Relaxed surfaces of V9O17 (P-1)

Miller indices refer to the conventional cell with roughly a = 5.6 Å, b = 7.1 Å, c = 14.7 Å, alpha = 96.3°, beta = 90.5°, gamma = 108.2°. A slab's termination, or an adsorbate's site, needn't be the most stable one. Unless it was free, the lattice is the bulk crystal's, which may come from another functional.

A (10-4) slab with NH3 added as an adsorbate (3 H, 1 N, 102 O and 54 V atoms, net moment 66 μB), relaxed in r2SCAN+U with the first 48 atoms held:
160
Lattice="6.9458 0 0 -0.9567 24.9627 0 0 0 23.8957" pbc="T T F"
O 5.307 3.987 5.952
O 6.576 6.715 6.069
O 4.069 1.241 6.191
O 1.893 23.525 6.363
O -0.036 11.034 6.482
O 0.662 20.86 6.642
O 3.169 9.965 6.822
O 5.302 15.57 6.791
O -0.47 18.101 6.787
V 5.848 5.234 6.923
O 4.535 12.717 6.93
O 4.095 6.218 7.022
O 5.423 8.782 7.04
O 1.905 7.238 7.084
V 5.068 10.764 7.065
O 2.889 3.51 7.193
O 0.728 4.517 7.168
V 3.532 0.139 7.281
O 6.463 1.823 7.329
V 1.465 10.698 7.321
O 1.684 0.818 7.438
V 4.733 2.795 7.374
V 0.039 7.76 7.394
V 3.658 8.062 7.356
V 2.412 5.38 7.508
V 1.335 22.436 7.486
O -0.501 23.112 7.63
O 4.265 24.115 7.574
V 1.208 2.695 7.685
V 5.695 16.923 7.722
V 0.092 19.704 7.713
O 5.198 20.443 7.724
O 2.827 15.084 7.771
O 4.078 17.81 7.799
O 3.01 21.448 7.796
V 6.93 0.013 7.905
V 4.573 14.104 7.854
O 1.828 18.778 7.915
V 1.198 14.051 8.058
V 4.74 22.299 8.096
O 0.831 9.308 8.234
O 1.835 12.264 8.198
V 2.285 16.946 8.175
V 3.542 19.643 8.229
O 5.257 4.039 8.417
O 0.44 16.05 8.353
O 6.501 6.721 8.582
O 6.336 13.645 8.664
O 4.077 1.445 8.719
O 5.055 10.87 8.897
O 1.83 23.685 8.923
O 3.707 8.15 9.07
O 2.458 5.482 9.236
O -0.691 18.337 9.307
O 0.503 20.891 9.25
O 1.224 2.819 9.408
O 4.934 15.654 9.378
O 6.918 0.11 9.626
O 3.884 13.264 9.703
O 4.773 22.328 9.813
O 1.585 14.226 10.001
O 2.673 16.862 10.001
O 3.611 19.656 9.959
V 5.68 12.309 10.058
V -0.222 15.183 10.062
V 4.397 9.627 10.23
O 2.612 10.419 10.203
O 0.415 11.449 10.269
V 3.344 15.065 10.323
O 6.108 8.763 10.448
V 2.138 12.27 10.351
V 4.089 1.542 10.486
V 3.103 6.899 10.484
O 1.357 7.714 10.499
O 4.834 6.059 10.639
V 1.858 23.842 10.65
O 3.609 3.422 10.709
V 1.85 4.226 10.66
O 0.093 5.031 10.689
V 0.896 9.587 10.667
O 2.348 0.746 10.825
V 0.599 1.55 10.837
O 5.81 2.392 10.755
V 6.566 6.916 10.861
O 3.594 24.66 10.865
V -0.597 18.359 10.983
V 0.614 21.155 10.964
O 2.336 21.981 11.043
V 5.319 4.234 11.084
O 0.142 23.01 11.113
V 5.292 23.773 11.129
V 2.974 18.246 11.244
O 0.078 16.562 11.31
O 1.163 19.19 11.305
V 4.023 21.134 11.28
O 6.084 13.78 11.352
O 4.928 11.096 11.507
O 5.807 20.151 11.613
O 3.731 8.355 11.702
O 2.477 5.639 11.924
O 4.759 17.765 11.938
O 3.436 15.083 12.003
O 1.236 2.963 12.096
O 2.239 12.52 12.069
O 6.933 0.304 12.259
O 0.932 9.76 12.387
O 4.647 22.554 12.459
O 6.597 7.065 12.63
O 4.136 1.699 12.75
O 3.357 19.78 12.65
O 5.337 4.303 12.836
O 2.31 17.374 12.956
V 6.153 13.787 13.082
V 0.466 16.481 13.133
O 0.888 21.146 13.086
O 1.94 24.121 13.062
V 4.961 11.131 13.223
V 1.547 19.372 13.244
V 3.726 8.457 13.423
O 0.923 14.651 13.396
O -0.259 11.989 13.518
O 5.618 15.618 13.516
O -0.078 18.338 13.549
V 5.12 19.309 13.454
V 2.493 5.769 13.644
O 4.499 12.989 13.591
V 2.662 13.73 13.6
V 3.999 16.503 13.589
O 3.259 10.322 13.692
V 1.285 3.075 13.821
O 5.437 9.322 13.755
V 1.429 11.016 13.819
O 2.03 7.65 13.901
V 1.247 22.738 13.927
V 0.043 0.395 13.969
V 3.663 0.692 13.955
O 4.196 6.631 13.995
O 0.798 4.95 14.129
V 5.968 5.789 14.062
V 0.19 8.356 14.067
O 2.967 3.945 14.168
O 1.797 1.217 14.256
O 6.55 2.246 14.316
O 4.267 24.635 14.336
V 4.799 3.237 14.442
O 5.138 20.673 14.41
V 4.571 22.639 14.375
O 3.22 15.331 14.532
O 4.392 17.852 14.527
O -0.377 23.498 14.472
O 2.094 12.582 14.681
O 2.689 22.355 14.843
O 0.873 9.938 14.955
O 6.614 7.302 15.219
O 4.071 1.757 15.28
O 5.325 4.45 15.43
N 4.897 22.533 16.539
H 5.605 21.835 16.738
H 4.029 22.234 16.968
H 5.185 23.405 16.967

A (10-4) slab with NH3 added as an adsorbate (3 H, 1 N, 102 O and 54 V atoms, net moment 66 μB), relaxed in r2SCAN+U with the first 48 atoms held:
160
Lattice="6.9458 0 0 -0.9567 24.9627 0 0 0 23.8957" pbc="T T F"
O 5.307 3.987 5.952
O 6.576 6.715 6.069
O 4.069 1.241 6.191
O 1.893 23.525 6.363
O -0.036 11.034 6.482
O 0.662 20.86 6.642
O 3.169 9.965 6.822
O 5.302 15.57 6.791
O -0.47 18.101 6.787
V 5.848 5.234 6.923
O 4.535 12.717 6.93
O 4.095 6.218 7.022
O 5.423 8.782 7.04
O 1.905 7.238 7.084
V 5.068 10.764 7.065
O 2.889 3.51 7.193
O 0.728 4.517 7.168
V 3.532 0.139 7.281
O 6.463 1.823 7.329
V 1.465 10.698 7.321
O 1.684 0.818 7.438
V 4.733 2.795 7.374
V 0.039 7.76 7.394
V 3.658 8.062 7.356
V 2.412 5.38 7.508
V 1.335 22.436 7.486
O -0.501 23.112 7.63
O 4.265 24.115 7.574
V 1.208 2.695 7.685
V 5.695 16.923 7.722
V 0.092 19.704 7.713
O 5.198 20.443 7.724
O 2.827 15.084 7.771
O 4.078 17.81 7.799
O 3.01 21.448 7.796
V 6.93 0.013 7.905
V 4.573 14.104 7.854
O 1.828 18.778 7.915
V 1.198 14.051 8.058
V 4.74 22.299 8.096
O 0.831 9.308 8.234
O 1.835 12.264 8.198
V 2.285 16.946 8.175
V 3.542 19.643 8.229
O 5.257 4.039 8.417
O 0.44 16.05 8.353
O 6.501 6.721 8.582
O 6.336 13.645 8.664
O 4.077 1.442 8.723
O 5.055 10.872 8.897
O 1.822 23.678 8.931
O 3.706 8.152 9.069
O 2.456 5.483 9.235
O 0.506 20.903 9.249
O -0.688 18.338 9.317
O 1.221 2.817 9.408
O 4.935 15.657 9.374
O 6.923 0.108 9.631
O 3.885 13.269 9.701
O 4.782 22.33 9.812
O 1.585 14.229 10
O 2.67 16.867 10.004
O 3.605 19.653 9.959
V 5.679 12.309 10.058
V -0.223 15.181 10.059
V 4.396 9.629 10.23
O 2.611 10.42 10.203
O 0.415 11.452 10.271
V 2.138 12.273 10.349
V 3.344 15.07 10.32
O 6.107 8.766 10.448
V 4.084 1.545 10.495
V 3.101 6.902 10.485
O 1.354 7.717 10.501
O 4.831 6.062 10.637
O 3.605 3.422 10.704
V 1.846 4.228 10.662
O 0.089 5.033 10.69
V 0.896 9.589 10.669
V 1.856 23.837 10.654
O 2.343 0.738 10.829
O 5.808 2.392 10.758
V 0.599 1.555 10.852
V 6.564 6.92 10.862
O 3.589 24.652 10.875
V -0.577 18.364 10.996
V 0.628 21.126 10.966
O 2.341 21.974 11.043
V 5.315 4.237 11.085
V 5.308 23.798 11.095
O 0.155 22.998 11.179
O 0.083 16.555 11.305
V 2.944 18.255 11.26
O 1.165 19.188 11.294
V 4.015 21.12 11.255
O 6.087 13.78 11.352
O 4.928 11.099 11.507
O 5.803 20.158 11.605
O 3.728 8.359 11.701
O 2.472 5.642 11.923
O 4.753 17.781 11.943
O 3.445 15.092 11.999
O 1.236 2.967 12.098
O 2.251 12.533 12.066
O -0.011 0.308 12.278
O 0.932 9.767 12.388
O 4.641 22.553 12.421
O 6.59 7.072 12.631
O 4.112 1.703 12.737
O 3.329 19.78 12.652
O 5.322 4.313 12.831
O 2.316 17.376 12.968
V 6.161 13.788 13.08
V 0.484 16.476 13.122
O 0.942 21.085 13.098
O 1.972 24.138 13.149
V 4.962 11.135 13.223
V 3.722 8.463 13.422
O 0.934 14.651 13.39
V 5.12 19.324 13.436
V 1.558 19.394 13.406
O -0.254 11.992 13.517
O 5.631 15.623 13.508
O -0.057 18.35 13.473
V 2.483 5.779 13.644
O 4.507 12.995 13.591
V 2.672 13.733 13.598
V 4.016 16.513 13.581
O 3.259 10.33 13.692
V 1.275 3.089 13.828
O 5.434 9.328 13.755
V 1.429 11.017 13.821
V 3.633 0.699 13.95
O 2.023 7.66 13.9
V 0.006 0.437 13.993
O 4.186 6.641 13.993
V 1.165 22.74 13.965
O 0.786 4.963 14.127
V 5.957 5.795 14.065
V 0.185 8.36 14.069
O 2.952 3.961 14.173
V 4.682 22.687 14.249
O 1.769 1.245 14.284
O 6.527 2.271 14.31
O 4.259 24.652 14.348
V 4.776 3.246 14.446
O 5.176 20.712 14.372
O 3.239 15.337 14.521
O 4.436 17.859 14.526
O -0.49 23.479 14.539
O 2.099 12.588 14.677
O 2.843 22.25 14.93
O 0.871 9.944 14.958
O 6.606 7.311 15.222
N 1.963 19.476 15.238
H 2.777 21.298 15.174
O 4.064 1.774 15.28
O 5.312 4.469 15.425
H 2.745 18.935 15.595
H 1.281 19.634 15.971

A (10-4) slab with NH3 added as an adsorbate (3 H, 1 N, 102 O and 54 V atoms, net moment 66 μB), relaxed in r2SCAN+U with the first 48 atoms held:
160
Lattice="6.9458 0 0 -0.9567 24.9627 0 0 0 23.8957" pbc="T T F"
O 5.307 3.987 5.952
O 6.576 6.715 6.069
O 4.069 1.241 6.191
O 1.893 23.525 6.363
O -0.036 11.034 6.482
O 0.662 20.86 6.642
O 3.169 9.965 6.822
O 5.302 15.57 6.791
O -0.47 18.101 6.787
V 5.848 5.234 6.923
O 4.535 12.717 6.93
O 4.095 6.218 7.022
O 5.423 8.782 7.04
O 1.905 7.238 7.084
V 5.068 10.764 7.065
O 2.889 3.51 7.193
O 0.728 4.517 7.168
V 3.532 0.139 7.281
O 6.463 1.823 7.329
V 1.465 10.698 7.321
O 1.684 0.818 7.438
V 4.733 2.795 7.374
V 0.039 7.76 7.394
V 3.658 8.062 7.356
V 2.412 5.38 7.508
V 1.335 22.436 7.486
O -0.501 23.112 7.63
O 4.265 24.115 7.574
V 1.208 2.695 7.685
V 5.695 16.923 7.722
V 0.092 19.704 7.713
O 5.198 20.443 7.724
O 2.827 15.084 7.771
O 4.078 17.81 7.799
O 3.01 21.448 7.796
V 6.93 0.013 7.905
V 4.573 14.104 7.854
O 1.828 18.778 7.915
V 1.198 14.051 8.058
V 4.74 22.299 8.096
O 0.831 9.308 8.234
O 1.835 12.264 8.198
V 2.285 16.946 8.175
V 3.542 19.643 8.229
O 5.257 4.039 8.417
O 0.44 16.05 8.353
O 6.501 6.721 8.582
O 6.336 13.645 8.664
O 4.078 1.444 8.722
O 5.056 10.87 8.897
O 1.832 23.686 8.921
O 3.707 8.15 9.069
O 2.458 5.481 9.236
O -0.689 18.343 9.313
O 0.506 20.901 9.251
O 1.223 2.817 9.409
O 4.934 15.656 9.376
O 6.916 0.115 9.629
O 3.886 13.267 9.702
O 4.772 22.329 9.812
O 1.585 14.228 10
O 2.669 16.866 10.004
O 3.607 19.649 9.957
V 5.68 12.31 10.058
V -0.222 15.184 10.061
V 4.397 9.628 10.23
O 2.613 10.419 10.204
O 0.416 11.45 10.27
V 2.139 12.273 10.349
V 3.344 15.07 10.322
O 6.108 8.764 10.449
V 4.087 1.541 10.489
V 3.104 6.9 10.484
O 1.358 7.715 10.5
O 4.834 6.058 10.639
V 1.854 23.835 10.646
O 3.609 3.42 10.708
V 1.85 4.226 10.661
O 0.093 5.029 10.69
V 0.897 9.588 10.667
O 2.346 0.741 10.829
V 0.602 1.551 10.847
O 5.809 2.389 10.763
V 6.567 6.917 10.86
O 3.589 24.657 10.878
V -0.582 18.366 10.991
V 0.619 21.141 10.969
O 2.336 21.978 11.043
V 5.319 4.233 11.085
O 0.141 23.009 11.108
V 5.303 23.791 11.101
O 0.082 16.564 11.304
V 2.952 18.254 11.26
O 1.161 19.203 11.302
V 4.013 21.116 11.256
O 6.088 13.78 11.352
O 4.929 11.098 11.507
O 5.809 20.162 11.615
O 3.732 8.356 11.702
O 2.477 5.639 11.925
O 4.753 17.774 11.941
O 3.44 15.083 12.002
O 1.24 2.963 12.1
O 2.247 12.529 12.067
O 0.003 0.297 12.274
O 0.934 9.762 12.388
O 4.635 22.554 12.428
O 6.597 7.067 12.63
O 3.354 19.786 12.642
O 4.118 1.701 12.754
O 5.335 4.305 12.836
O 2.319 17.365 12.973
V 6.16 13.789 13.081
V 0.476 16.487 13.125
O 0.903 21.187 13.12
O 1.911 24.119 13.114
V 4.964 11.134 13.223
V 1.559 19.389 13.34
V 3.728 8.459 13.422
O 0.928 14.653 13.397
V 5.127 19.32 13.441
O -0.253 11.991 13.517
O 5.625 15.623 13.507
O -0.083 18.337 13.518
V 2.493 5.772 13.644
O 4.506 12.992 13.591
V 2.667 13.732 13.597
V 4.009 16.508 13.585
O 3.261 10.325 13.692
V 1.286 3.077 13.827
O 5.439 9.324 13.755
V 1.43 11.015 13.819
O 2.031 7.652 13.901
V 0.038 0.401 13.984
V 3.656 0.7 13.969
O 4.196 6.634 13.994
V 1.269 22.73 13.999
O 0.798 4.952 14.13
V 5.968 5.791 14.061
V 0.19 8.357 14.067
O 2.968 3.949 14.17
O 1.79 1.225 14.277
O 6.544 2.249 14.307
V 4.621 22.662 14.261
O 4.265 24.642 14.314
V 4.798 3.242 14.444
O 5.143 20.695 14.398
O 3.235 15.333 14.529
O 4.415 17.856 14.538
O -0.431 23.451 14.518
O 2.099 12.585 14.677
O 2.777 22.38 14.873
O 0.875 9.939 14.956
O 6.614 7.304 15.219
O 4.075 1.763 15.286
O 5.326 4.454 15.431
N 2.142 19.525 15.397
H 2.532 20.46 15.538
H 2.886 18.849 15.565
H 1.412 19.377 16.084

A (10-4) slab (102 O and 54 V atoms, net moment 66 μB), relaxed in r2SCAN+U with the first 48 atoms held:
156
Lattice="6.9458 0 0 -0.9567 24.9627 0 0 0 23.8957" pbc="T T F"
O 5.307 3.987 5.952
O 6.576 6.715 6.069
O 4.069 1.241 6.191
O 1.893 23.525 6.363
O -0.036 11.034 6.482
O 0.662 20.86 6.642
O 3.169 9.965 6.822
O 5.302 15.57 6.791
O -0.47 18.101 6.787
V 5.848 5.234 6.923
O 4.535 12.717 6.93
O 4.095 6.218 7.022
O 5.423 8.782 7.04
O 1.905 7.238 7.084
V 5.068 10.764 7.065
O 2.889 3.51 7.193
O 0.728 4.517 7.168
V 3.532 0.139 7.281
O 6.463 1.823 7.329
V 1.465 10.698 7.321
O 1.684 0.818 7.438
V 4.733 2.795 7.374
V 0.039 7.76 7.394
V 3.658 8.062 7.356
V 2.412 5.38 7.508
V 1.335 22.436 7.486
O -0.501 23.112 7.63
O 4.265 24.115 7.574
V 1.208 2.695 7.685
V 5.695 16.923 7.722
V 0.092 19.704 7.713
O 5.198 20.443 7.724
O 2.827 15.084 7.771
O 4.078 17.81 7.799
O 3.01 21.448 7.796
V 6.93 0.013 7.905
V 4.573 14.104 7.854
O 1.828 18.778 7.915
V 1.198 14.051 8.058
V 4.74 22.299 8.096
O 0.831 9.308 8.234
O 1.835 12.264 8.198
V 2.285 16.946 8.175
V 3.542 19.643 8.229
O 5.257 4.039 8.417
O 0.44 16.05 8.353
O 6.501 6.721 8.582
O 6.336 13.645 8.664
O 4.077 1.443 8.722
O 5.056 10.871 8.897
O 1.831 23.683 8.924
O 3.707 8.15 9.069
O 2.458 5.481 9.236
O -0.687 18.343 9.312
O 0.505 20.894 9.254
O 1.222 2.817 9.408
O 4.936 15.658 9.377
O 6.915 0.114 9.628
O 3.886 13.268 9.701
O 4.771 22.33 9.812
O 1.585 14.229 10
O 2.672 16.865 10.001
O 3.611 19.649 9.959
V 5.68 12.311 10.06
V -0.22 15.185 10.064
V 4.397 9.628 10.23
O 2.612 10.419 10.204
O 0.415 11.45 10.271
V 2.138 12.272 10.35
V 3.345 15.067 10.323
O 6.107 8.764 10.449
V 4.086 1.544 10.489
V 3.102 6.9 10.485
O 1.357 7.715 10.5
O 4.833 6.059 10.639
O 3.608 3.421 10.707
V 1.848 4.226 10.661
O 0.092 5.03 10.689
V 0.896 9.588 10.668
V 1.855 23.837 10.65
O 2.346 0.741 10.827
V 0.601 1.551 10.847
O 5.809 2.389 10.761
V 6.566 6.918 10.861
O 3.589 24.658 10.877
V -0.593 18.362 10.99
V 0.614 21.155 10.967
O 2.337 21.979 11.046
V 5.318 4.234 11.083
O 0.14 23.008 11.108
V 5.299 23.793 11.102
V 2.973 18.244 11.25
O 0.082 16.566 11.312
O 1.166 19.199 11.315
V 4.018 21.117 11.258
O 6.086 13.782 11.353
O 4.928 11.098 11.508
O 5.812 20.161 11.613
O 3.731 8.356 11.702
O 2.476 5.638 11.924
O 4.763 17.771 11.937
O 3.439 15.087 12.001
O 1.238 2.962 12.098
O 2.246 12.532 12.065
O 0.002 0.296 12.271
O 0.933 9.763 12.388
O 4.638 22.554 12.428
O 6.595 7.065 12.63
O 3.363 19.784 12.65
O 4.117 1.696 12.75
O 5.333 4.303 12.833
O 2.313 17.38 12.96
V 6.156 13.789 13.084
V 0.468 16.485 13.139
O 0.913 21.161 13.118
O 1.907 24.11 13.108
V 4.962 11.133 13.224
V 1.554 19.377 13.257
V 3.726 8.458 13.423
O 0.926 14.654 13.396
O -0.256 11.991 13.517
O 5.621 15.622 13.515
O -0.075 18.345 13.545
V 5.126 19.323 13.462
V 2.491 5.769 13.645
O 4.502 12.992 13.591
V 2.664 13.734 13.6
V 4.004 16.509 13.591
O 3.259 10.324 13.692
V 1.284 3.073 13.826
O 5.437 9.323 13.755
V 1.428 11.013 13.821
O 2.029 7.65 13.9
V 0.038 0.395 13.984
V 3.653 0.691 13.962
O 4.194 6.632 13.993
V 1.278 22.718 14.013
O 0.795 4.949 14.128
V 5.966 5.787 14.062
V 0.188 8.354 14.068
O 2.965 3.945 14.168
O 1.789 1.22 14.27
O 6.542 2.243 14.305
V 4.624 22.655 14.265
O 4.265 24.636 14.31
V 4.795 3.235 14.44
O 5.162 20.707 14.391
O 3.223 15.334 14.528
O 4.396 17.862 14.524
O -0.427 23.448 14.513
O 2.095 12.584 14.676
O 2.782 22.374 14.847
O 0.872 9.937 14.956
O 6.611 7.301 15.219
O 4.071 1.754 15.278
O 5.323 4.447 15.426
